MgZnGeSe4 (I-4)

MgZnGeSe4 was modelled from CdZnGeS4 (I-4; itself a constructed crystal) by replacing Cd by Mg, then replacing S by Se.

PBEsol: plane-wave DFT (our DFT code), gave the structure
G0W0@HSE06: many-body GW (VASP), at the PBEsol geometry
SevenNet-l3i5: machine-learned potential, relaxed for itself
MN12-L: meta-GGA DFT (VASP), at the PBEsol geometry

Computing times, on virtual CPUs of a shared AMD EPYC server
Method | k-points | One run
PBEsol (our DFT code) | 7×7×7 | 65 s on 1 CPU
MN12-L (VASP) | 7×7×7 | not given
r2SCAN (our DFT code) | 7×7×7 | 42 s on 1 CPU
HSE06 (our DFT code) | 4×4×4 | 58 s on 2 CPUs
DD-PBE0 (VASP) | 4×4×4 | not given
G0W0@HSE06 (VASP) | 3×3×3 | not given
evGW0@PBEsol (VASP) | 3×3×3 | not given
G0W0+BSE (VASP) | 8×8×8 | not given
SevenNet-l3i5 | n/a | under 1 s on 1 CPU
One run is the wall time to compute the 7-atom cell from scratch, at fixed geometry with those k-points, plus any analysis of its bands, orbitals and charges, which differs between methods. One run of DD-PBE0 (VASP) leaves out the run for its permittivity. The time of a method with +BSE in its name includes its semilocal bands and screening, but not the run whose gap it borrows.

The G0W0@HSE06 gap is rough, as its basis and k-mesh aren't fully converged. MN12-L is a nonseparable meta-GGA of the Minnesota family, fitted to molecules and solids. MN12-L typically makes a semiconductor's gap 0.8 eV too narrow.

Property | Method and value
Band gap (eV) | PBEsol gives 1.42, G0W0@HSE06 gives 3.04, MN12-L gives 1.99
Formation energy (eV/atom) | PBEsol gives −0.624, SevenNet-l3i5 gives −0.650
Volume per atom (Å³) | PBEsol gives 24.31, SevenNet-l3i5 gives 26.00
Mean static permittivity | PBEsol gives 10.5
Bulk modulus (GPa) | PBEsol gives 37, SevenNet-l3i5 gives 34
Harmonic-mean electron mass (m_e) | PBEsol gives 0.163
Harmonic-mean hole mass (m_e) | PBEsol gives 0.33

In PBEsol the gap is direct; the valence edge is mainly Se p; the conduction edge is mainly Se p, Mg s and Ge s. The self-consistent evGW0@PBEsol in the program VASP gives a band gap of 2.71 eV. Excitons were added by the Bethe-Salpeter equation (G0W0+BSE, in VASP), on r2SCAN bands moved rigidly to the gap of G0W0@HSE06. The equation's k-mesh and limited bands can put its refractive index 5% off, or 10% near the absorption edge. Too narrow a borrowed gap puts the excitons too low by as much, and an index too high. In G0W0+BSE, the mean refractive index at 589 nm is 2.73.

At 0 K, PBEsol finds no imaginary vibration at the zone centre.

data_MgZnGeSe4
_symmetry_space_group_name_H-M 'I-4'
_symmetry_Int_Tables_number 82
_cell_length_a 5.618
_cell_length_b 5.618
_cell_length_c 10.786
_cell_angle_alpha 90
_cell_angle_beta 90
_cell_angle_gamma 90
loop_
_atom_site_label
_atom_site_fract_x
_atom_site_fract_y
_atom_site_fract_z
Se1 0.2146 0.2514 0.3617
Zn1 0.5 0 0.25
Ge1 0 0 0.5
Mg1 0 0 0

Mg has 4 Se at 2.60 Å; Zn has 4 Se at 2.45 Å; Ge has 4 Se at 2.38 Å.